Relaxed structures from a DFT study of these cases:
- the reaction HfCl2* + F* + HCl(g) → HfCl3* + HF(g) at a top Hf atom (originally bonded to 6 F) on amorphous HfOF2
- the reaction HfCl3* + F* → Hf vacancy + HfFCl3(g) at a top Hf atom (originally bonded to 6 F) on amorphous HfOF2
- the reaction Hf* + 4 F* → Hf vacancy + HfF4(g) at a top Hf atom (originally bonded to 6 F) on amorphous HfOF2
- the reaction Hf* + 4 F* + 3 HCl(g) → Hf vacancy + HfFCl3(g) + 3 HF(g) at a top Hf atom (originally bonded to 6 F) on amorphous HfOF2
- the reaction HfCl2* + F* + SiCl4(g) → HfCl3* + SiFCl3(g) at a top Hf atom (originally bonded to 6 F) on amorphous HfOF2
- the reaction Hf* + 4 F* + 3 SiCl4(g) → Hf vacancy + HfFCl3(g) + 3 SiFCl3(g) at a top Hf atom (originally bonded to 6 F) on amorphous HfOF2
- a top Hf atom (originally bonded to 6 F) carrying 2 Cl (the surface has 2 F fewer) on amorphous HfOF2
- a top Hf atom (originally bonded to 6 F) carrying 3 Cl (the surface has 3 F fewer) on amorphous HfOF2

They can include metastable forms and reference structures, such as a clean host or a free molecule. Learned potentials proposed many of the starting structures, and made any amorphous part.

A slab (Cl3F49Hf26O26), relaxed in r2SCAN+rVV10 with the first 36 atoms held:
104
Lattice="11.8 0 0 0 11.8 0 0 0 32.5" pbc="T T F"
F 8.302 3.018 6
F 3.425 2.494 6.614
F 1.346 1.052 7.099
F 0.21 4.776 7.08
F 6.943 0.965 7.198
F 10.165 1.207 7.404
F 5.303 10.45 7.397
O 11.278 10.572 7.471
O 2.032 9.123 7.688
Hf 8.49 2.426 7.787
F 11.496 7.227 7.981
Hf 2.991 1.745 8.289
F 5.58 5.36 8.307
F 3.144 11.524 8.331
F 10.253 3.521 8.374
Hf 11.736 0.439 8.486
Hf 0.27 9.194 8.462
Hf 3.799 9.376 8.499
O 4.122 7.472 8.623
O 7.626 3.801 8.783
Hf 11.379 5.32 8.775
F 4.939 1.356 8.904
F 7.758 10.149 8.856
Hf 6.371 11.631 8.862
F 3.465 3.66 9.016
F 1.748 5.72 8.99
F 9.46 5.774 9.131
O 8.056 1.02 9.328
O 1.35 1.747 9.431
Hf 3.831 5.732 9.371
F 10.28 8.85 9.618
Hf 7.201 5.455 9.745
O 7.505 7.398 9.68
O 0.691 10.729 9.743
O 5.174 10.18 9.813
O 10.751 1.074 10.111
F 0.094 4.138 10.302
F 2.733 9.269 10.291
Hf 8.42 8.894 10.484
F 11.5 6.669 10.567
O 5.39 5.482 10.719
F 6.315 0.158 10.9
F 9.156 10.901 10.995
Hf 8.924 1.125 11.128
F 3.427 11.647 11.098
Hf 0.337 2.271 11.213
F 3.131 6.343 11.174
F 7.223 2.504 11.42
F 9.811 2.902 11.361
F 8.01 5.124 11.565
Hf 1.578 10.552 11.618
O 2.157 2.981 11.68
F 4.783 8.197 11.686
O 7.036 9.564 11.779
Hf 5.075 10.385 11.864
F 4.709 2.573 12.084
O 0.463 9.021 12.129
O 9.217 8.159 12.183
O 0.81 0.511 12.256
Hf 11.167 7.36 12.474
Hf 4.883 6.276 12.55
F 7.794 0.71 12.877
F 10.205 0.756 12.876
O 3.185 10.073 12.903
F 5.301 0.324 13.099
O 11.692 2.946 13.098
F 6.117 4.393 13.125
O 10.086 5.613 13.104
O 6.733 6.857 13.123
Hf 6.369 2.159 13.243
Hf 3.063 3.078 13.319
O 0.753 6.093 13.319
O 3.549 5 13.405
Hf 7.496 8.696 13.573
F 8.08 3.196 13.762
Hf 8.104 5.362 13.793
O 5.629 9.531 13.8
O 4.039 7.284 14.148
Hf 11.768 1.072 14.172
F 8.681 10.31 14.169
F 2.034 1.591 14.335
Hf 11.385 4.573 14.281
F 11.019 8.165 14.421
F 4.766 2.538 14.498
F 8.609 7.243 14.631
Hf 3.767 9.23 14.569
F 1.734 4.063 14.67
Hf 2.338 6.233 14.715
O 0.6 11.072 14.789
O 1.915 8.279 15.048
F 9.612 4.588 15.252
F 10.069 0.518 15.394
F 7.085 5.183 15.395
F 11.511 2.636 15.488
Cl 6.916 1.029 15.638
Hf 0.346 9.381 15.642
F 0.391 5.791 15.758
Hf 8.616 11.119 16.141
F 3.71 10.295 16.152
Cl 7.124 9.192 16.322
F 10.183 9.816 16.276
F 3.036 5.747 16.407
F 0.793 9.465 17.47
Cl 8.754 11.653 18.375

A slab (Cl3F49Hf26O26), relaxed in r2SCAN+rVV10 with the first 36 atoms held:
104
Lattice="11.8 0 0 0 11.8 0 0 0 32.5" pbc="T T F"
F 8.302 3.018 6
F 3.425 2.494 6.614
F 1.346 1.052 7.099
F 0.21 4.776 7.08
F 6.943 0.965 7.198
F 10.165 1.207 7.404
F 5.303 10.45 7.397
O 11.278 10.572 7.471
O 2.032 9.123 7.688
Hf 8.49 2.426 7.787
F 11.496 7.227 7.981
Hf 2.991 1.745 8.289
F 5.58 5.36 8.307
F 3.144 11.524 8.331
F 10.253 3.521 8.374
Hf 11.736 0.439 8.486
Hf 0.27 9.194 8.462
Hf 3.799 9.376 8.499
O 4.122 7.472 8.623
O 7.626 3.801 8.783
Hf 11.379 5.32 8.775
F 4.939 1.356 8.904
F 7.758 10.149 8.856
Hf 6.371 11.631 8.862
F 3.465 3.66 9.016
F 1.748 5.72 8.99
F 9.46 5.774 9.131
O 8.056 1.02 9.328
O 1.35 1.747 9.431
Hf 3.831 5.732 9.371
F 10.28 8.85 9.618
Hf 7.201 5.455 9.745
O 7.505 7.398 9.68
O 0.691 10.729 9.743
O 5.174 10.18 9.813
O 10.751 1.074 10.111
F 0.118 4.128 10.291
F 2.735 9.269 10.289
Hf 8.424 8.901 10.459
F 11.471 6.665 10.595
O 5.387 5.476 10.719
F 6.283 0.168 10.895
F 9.15 10.9 10.969
Hf 8.926 1.137 11.12
F 3.434 11.64 11.116
Hf 0.339 2.264 11.227
F 3.126 6.324 11.182
F 9.802 2.922 11.33
F 7.228 2.488 11.467
F 8.005 5.12 11.566
Hf 1.572 10.553 11.616
O 2.159 2.95 11.735
F 4.787 8.183 11.686
O 7.023 9.57 11.741
Hf 5.067 10.368 11.86
O 0.453 9.027 12.127
F 4.721 2.509 12.151
O 9.201 8.191 12.191
O 0.819 0.503 12.273
Hf 11.161 7.375 12.504
Hf 4.869 6.249 12.559
F 7.82 0.651 12.843
F 10.226 0.747 12.799
O 3.188 10.042 12.896
F 5.339 0.257 13.143
O 11.647 2.954 13.097
O 6.723 6.833 13.109
F 6.119 4.371 13.152
O 10.045 5.661 13.159
Hf 6.402 2.099 13.304
O 0.726 6.088 13.319
Hf 3.082 3.039 13.366
O 3.551 4.967 13.427
Hf 7.494 8.685 13.5
F 8.091 3.189 13.795
Hf 8.072 5.357 13.827
O 5.641 9.475 13.835
O 4.009 7.27 14.135
Hf 11.72 1.076 14.183
Hf 11.357 4.572 14.296
F 1.998 1.585 14.367
F 10.99 8.219 14.446
F 8.393 10.301 14.402
F 4.803 2.47 14.557
Hf 3.749 9.226 14.572
F 1.711 4.058 14.668
Hf 2.318 6.224 14.71
F 8.502 7.308 14.703
O 0.495 11.087 14.846
O 1.879 8.271 15.008
F 7.055 1.11 15.111
F 9.916 0.619 15.234
F 9.589 4.59 15.28
F 7.059 5.189 15.429
F 11.49 2.645 15.498
Hf 0.353 9.386 15.707
F 0.372 5.788 15.762
F 3.393 10.403 16.037
Hf 8.259 11.593 16.131
F 3.013 5.765 16.411
Cl 6.504 10.166 16.808
Cl 9.91 9.833 16.921
F 0.995 9.382 17.478
Cl 8.46 1.107 18.009

A slab (Cl3F49Hf26O26), relaxed in r2SCAN+rVV10 with the first 36 atoms held:
104
Lattice="11.8 0 0 0 11.8 0 0 0 32.5" pbc="T T F"
F 8.302 3.018 6
F 3.425 2.494 6.614
F 1.346 1.052 7.099
F 0.21 4.776 7.08
F 6.943 0.965 7.198
F 10.165 1.207 7.404
F 5.303 10.45 7.397
O 11.278 10.572 7.471
O 2.032 9.123 7.688
Hf 8.49 2.426 7.787
F 11.496 7.227 7.981
Hf 2.991 1.745 8.289
F 5.58 5.36 8.307
F 3.144 11.524 8.331
F 10.253 3.521 8.374
Hf 11.736 0.439 8.486
Hf 0.27 9.194 8.462
Hf 3.799 9.376 8.499
O 4.122 7.472 8.623
O 7.626 3.801 8.783
Hf 11.379 5.32 8.775
F 4.939 1.356 8.904
F 7.758 10.149 8.856
Hf 6.371 11.631 8.862
F 3.465 3.66 9.016
F 1.748 5.72 8.99
F 9.46 5.774 9.131
O 8.056 1.02 9.328
O 1.35 1.747 9.431
Hf 3.831 5.732 9.371
F 10.28 8.85 9.618
Hf 7.201 5.455 9.745
O 7.505 7.398 9.68
O 0.691 10.729 9.743
O 5.174 10.18 9.813
O 10.751 1.074 10.111
F 0.117 4.128 10.291
F 2.735 9.269 10.289
Hf 8.424 8.901 10.459
F 11.471 6.665 10.594
O 5.387 5.476 10.719
F 6.283 0.169 10.895
F 9.151 10.899 10.969
Hf 8.926 1.137 11.12
F 3.434 11.64 11.116
Hf 0.34 2.264 11.228
F 3.126 6.324 11.183
F 9.8 2.922 11.33
F 7.227 2.488 11.467
F 8.004 5.12 11.566
Hf 1.572 10.553 11.616
O 2.159 2.95 11.735
F 4.787 8.183 11.685
O 7.023 9.571 11.74
Hf 5.066 10.368 11.86
O 0.453 9.027 12.127
F 4.721 2.51 12.151
O 9.201 8.191 12.19
O 0.819 0.503 12.273
Hf 11.161 7.375 12.504
Hf 4.87 6.248 12.559
F 7.819 0.651 12.843
F 10.225 0.746 12.801
O 3.187 10.042 12.895
F 5.338 0.257 13.143
O 11.646 2.954 13.097
O 6.724 6.835 13.108
F 6.117 4.374 13.151
O 10.044 5.661 13.159
Hf 6.401 2.098 13.303
O 0.726 6.088 13.319
Hf 3.082 3.039 13.367
O 3.55 4.967 13.427
Hf 7.493 8.686 13.5
F 8.088 3.189 13.797
Hf 8.071 5.359 13.827
O 5.64 9.476 13.833
O 4.01 7.269 14.135
Hf 11.719 1.076 14.184
Hf 11.357 4.572 14.295
F 1.998 1.585 14.367
F 10.99 8.219 14.446
F 8.401 10.3 14.398
F 4.803 2.471 14.557
Hf 3.749 9.226 14.571
F 1.71 4.058 14.667
Hf 2.318 6.224 14.71
F 8.502 7.308 14.702
O 0.495 11.087 14.847
O 1.88 8.272 15.007
F 7.052 1.105 15.11
F 9.915 0.62 15.237
F 9.589 4.59 15.279
F 7.059 5.19 15.429
F 11.49 2.646 15.499
Hf 0.352 9.386 15.706
F 0.372 5.789 15.761
F 3.399 10.405 16.037
Hf 8.258 11.589 16.128
F 3.013 5.761 16.41
Cl 6.512 10.146 16.797
Cl 9.914 9.836 16.924
F 1 9.38 17.475
Cl 8.441 1.098 18.011

A slab (Cl3F49Hf26O26), relaxed in r2SCAN+rVV10 with the first 36 atoms held:
104
Lattice="11.8 0 0 0 11.8 0 0 0 32.5" pbc="T T F"
F 8.302 3.018 6
F 3.425 2.494 6.614
F 1.346 1.052 7.099
F 0.21 4.776 7.08
F 6.943 0.965 7.198
F 10.165 1.207 7.404
F 5.303 10.45 7.397
O 11.278 10.572 7.471
O 2.032 9.123 7.688
Hf 8.49 2.426 7.787
F 11.496 7.227 7.981
Hf 2.991 1.745 8.289
F 5.58 5.36 8.307
F 3.144 11.524 8.331
F 10.253 3.521 8.374
Hf 11.736 0.439 8.486
Hf 0.27 9.194 8.462
Hf 3.799 9.376 8.499
O 4.122 7.472 8.623
O 7.626 3.801 8.783
Hf 11.379 5.32 8.775
F 4.939 1.356 8.904
F 7.758 10.149 8.856
Hf 6.371 11.631 8.862
F 3.465 3.66 9.016
F 1.748 5.72 8.99
F 9.46 5.774 9.131
O 8.056 1.02 9.328
O 1.35 1.747 9.431
Hf 3.831 5.732 9.371
F 10.28 8.85 9.618
Hf 7.201 5.455 9.745
O 7.505 7.398 9.68
O 0.691 10.729 9.743
O 5.174 10.18 9.813
O 10.751 1.074 10.111
F 0.121 4.131 10.288
F 2.74 9.275 10.292
Hf 8.428 8.9 10.462
F 11.458 6.67 10.624
O 5.388 5.463 10.714
F 6.281 0.163 10.897
F 9.147 10.898 10.962
Hf 8.922 1.138 11.118
Hf 0.335 2.265 11.224
F 3.131 6.317 11.185
F 3.437 11.626 11.154
F 9.792 2.926 11.316
F 7.227 2.485 11.467
F 8.006 5.122 11.566
Hf 1.568 10.558 11.615
O 2.16 2.943 11.725
F 4.805 8.169 11.67
O 7.025 9.567 11.745
Hf 5.071 10.346 11.864
F 4.725 2.487 12.145
O 0.461 9.031 12.122
O 9.208 8.205 12.204
O 0.81 0.505 12.265
Hf 11.172 7.39 12.543
Hf 4.884 6.229 12.55
F 7.815 0.642 12.839
F 10.215 0.744 12.784
O 3.188 9.99 12.913
O 11.632 2.969 13.084
F 6.121 4.366 13.149
O 6.73 6.828 13.111
F 5.338 0.235 13.151
O 10.039 5.681 13.18
Hf 6.405 2.088 13.305
O 0.724 6.066 13.32
Hf 3.083 3.011 13.355
O 3.569 4.941 13.417
Hf 7.501 8.679 13.503
F 8.093 3.189 13.788
Hf 8.074 5.352 13.832
O 5.63 9.456 13.842
O 4.01 7.267 14.102
Hf 11.684 1.089 14.18
Hf 11.352 4.568 14.298
F 1.988 1.567 14.352
F 8.353 10.306 14.416
F 11.084 8.279 14.488
F 4.799 2.453 14.554
Hf 3.744 9.189 14.58
F 1.722 4.025 14.653
Hf 2.333 6.165 14.698
F 8.512 7.317 14.708
O 0.395 11.124 14.841
O 1.897 8.171 14.968
F 7.048 1.128 15.106
F 9.832 0.711 15.216
F 9.581 4.583 15.283
F 7.053 5.2 15.431
F 11.49 2.661 15.5
Hf 0.525 9.419 15.734
F 0.406 5.736 15.771
F 2.749 10.315 15.901
Hf 8.252 11.598 16.14
F 3.067 5.738 16.395
Cl 6.349 10.254 16.735
Cl 9.93 9.916 16.892
F 0.881 9.207 17.577
Cl 8.376 1.091 18.04

A slab (Cl3F49Hf26O26), relaxed in r2SCAN+rVV10 with the first 36 atoms held:
104
Lattice="11.8 0 0 0 11.8 0 0 0 32.5" pbc="T T F"
F 8.302 3.018 6
F 3.425 2.494 6.614
F 1.346 1.052 7.099
F 0.21 4.776 7.08
F 6.943 0.965 7.198
F 10.165 1.207 7.404
F 5.303 10.45 7.397
O 11.278 10.572 7.471
O 2.032 9.123 7.688
Hf 8.49 2.426 7.787
F 11.496 7.227 7.981
Hf 2.991 1.745 8.289
F 5.58 5.36 8.307
F 3.144 11.524 8.331
F 10.253 3.521 8.374
Hf 11.736 0.439 8.486
Hf 0.27 9.194 8.462
Hf 3.799 9.376 8.499
O 4.122 7.472 8.623
O 7.626 3.801 8.783
Hf 11.379 5.32 8.775
F 4.939 1.356 8.904
F 7.758 10.149 8.856
Hf 6.371 11.631 8.862
F 3.465 3.66 9.016
F 1.748 5.72 8.99
F 9.46 5.774 9.131
O 8.056 1.02 9.328
O 1.35 1.747 9.431
Hf 3.831 5.732 9.371
F 10.28 8.85 9.618
Hf 7.201 5.455 9.745
O 7.505 7.398 9.68
O 0.691 10.729 9.743
O 5.174 10.18 9.813
O 10.751 1.074 10.111
F 0.091 4.172 10.3
F 2.802 9.285 10.323
Hf 8.431 8.895 10.448
F 11.416 6.573 10.547
O 5.39 5.488 10.727
F 6.315 0.141 10.889
F 9.171 10.881 11.008
Hf 8.949 1.108 11.123
Hf 0.366 2.317 11.157
F 3.145 6.357 11.189
F 3.426 11.58 11.199
F 7.265 2.481 11.428
F 9.846 2.871 11.443
O 2.199 3.099 11.603
F 8.011 5.109 11.562
F 4.872 8.19 11.734
O 0.522 8.75 11.845
O 7.042 9.528 11.789
Hf 5.039 10.324 11.839
Hf 1.537 10.46 11.754
O 0.9 0.61 12.054
F 4.705 2.484 12.053
O 9.212 8.119 12.165
Hf 11.207 7.248 12.457
Hf 4.853 6.249 12.568
F 7.81 0.64 12.845
F 10.208 0.672 12.991
O 3.291 9.93 12.968
F 5.328 0.224 13.068
O 0.011 2.866 13.086
F 6.136 4.314 13.109
O 10.077 5.494 13.135
Hf 6.359 2.093 13.225
O 6.722 6.772 13.153
Hf 3.051 3.043 13.262
O 0.744 5.979 13.327
O 3.576 4.959 13.439
Hf 7.584 8.533 13.466
O 0.666 10.682 13.699
F 8.058 3.087 13.828
Hf 8.107 5.236 13.823
Hf 0.138 0.908 14.002
O 3.957 7.336 14.082
O 5.839 9.569 14.075
F 2.15 1.438 14.268
Hf 11.37 4.427 14.31
F 11.049 8.294 14.278
F 4.758 2.496 14.461
F 8.615 7.145 14.649
F 1.762 3.946 14.69
Hf 2.316 6.156 14.719
Hf 3.624 9.201 14.772
F 6.698 0.992 15.039
O 1.838 8.149 15.063
Cl 8.616 10.19 15.091
F 9.585 4.477 15.276
F 11.385 2.445 15.369
F 7.065 5.12 15.413
Hf 0.416 9.583 15.387
F 4.365 11.275 15.351
Hf 6.274 10.917 15.688
F 11.542 11.617 15.733
F 0.396 5.628 15.762
F 2.232 10.33 15.985
F 3.067 5.722 16.405
Cl 5.154 8.86 16.8
F 11.194 9.213 16.945
Cl 6.88 11.49 17.851

A slab (Cl3F49Hf26O26), relaxed in r2SCAN+rVV10 with the first 36 atoms held:
104
Lattice="11.8 0 0 0 11.8 0 0 0 32.5" pbc="T T F"
F 8.302 3.018 6
F 3.425 2.494 6.614
F 1.346 1.052 7.099
F 0.21 4.776 7.08
F 6.943 0.965 7.198
F 10.165 1.207 7.404
F 5.303 10.45 7.397
O 11.278 10.572 7.471
O 2.032 9.123 7.688
Hf 8.49 2.426 7.787
F 11.496 7.227 7.981
Hf 2.991 1.745 8.289
F 5.58 5.36 8.307
F 3.144 11.524 8.331
F 10.253 3.521 8.374
Hf 11.736 0.439 8.486
Hf 0.27 9.194 8.462
Hf 3.799 9.376 8.499
O 4.122 7.472 8.623
O 7.626 3.801 8.783
Hf 11.379 5.32 8.775
F 4.939 1.356 8.904
F 7.758 10.149 8.856
Hf 6.371 11.631 8.862
F 3.465 3.66 9.016
F 1.748 5.72 8.99
F 9.46 5.774 9.131
O 8.056 1.02 9.328
O 1.35 1.747 9.431
Hf 3.831 5.732 9.371
F 10.28 8.85 9.618
Hf 7.201 5.455 9.745
O 7.505 7.398 9.68
O 0.691 10.729 9.743
O 5.174 10.18 9.813
O 10.751 1.074 10.111
F 0.119 4.18 10.297
F 2.785 9.277 10.306
F 11.437 6.577 10.527
Hf 8.425 8.892 10.49
O 5.408 5.478 10.753
F 6.355 0.113 10.891
F 9.163 10.881 11.012
Hf 8.942 1.119 11.119
Hf 0.375 2.325 11.148
F 3.142 6.344 11.184
F 3.419 11.584 11.157
F 9.834 2.901 11.396
F 7.268 2.502 11.517
F 8.041 5.044 11.546
O 2.222 3.096 11.624
F 4.852 8.184 11.696
Hf 1.546 10.489 11.728
O 0.547 8.745 11.821
O 7.054 9.475 11.84
Hf 5.053 10.325 11.863
O 0.94 0.64 12.053
F 4.778 2.58 12.125
O 9.222 8.046 12.183
Hf 11.234 7.288 12.422
Hf 4.855 6.305 12.576
F 7.815 0.637 12.827
F 10.229 0.784 12.929
O 3.247 9.97 12.936
F 5.273 0.273 13.017
O 10.123 5.378 12.978
O 0.023 2.894 13.074
O 6.758 6.699 13.189
Hf 6.382 2.029 13.332
Hf 3.092 3.066 13.274
O 0.734 5.998 13.348
F 6.237 4.29 13.364
O 3.607 4.99 13.452
Hf 8.267 5.192 13.611
Hf 7.601 8.516 13.579
O 0.55 10.695 13.63
F 8.115 3.063 13.931
O 5.738 9.562 13.944
Hf 0.146 0.927 13.984
O 3.943 7.378 14.072
F 2.143 1.473 14.272
Hf 11.409 4.424 14.307
F 11.059 8.257 14.272
F 4.763 2.457 14.535
F 8.689 6.917 14.614
Cl 8.835 10.516 14.563
F 1.767 3.975 14.677
Hf 2.32 6.213 14.725
Hf 3.638 9.282 14.76
F 6.714 0.802 15.041
O 1.837 8.197 15.09
F 9.52 4.565 15.216
Hf 0.395 9.621 15.344
F 11.352 2.513 15.358
F 4.552 11.214 15.405
F 7.249 8.682 15.657
Hf 6.446 10.619 15.741
F 11.62 11.687 15.736
F 0.389 5.627 15.778
F 2.21 10.485 15.797
F 3.091 5.709 16.382
F 11.192 9.27 16.916
Cl 4.802 8.909 16.951
Cl 7.219 11.23 17.839
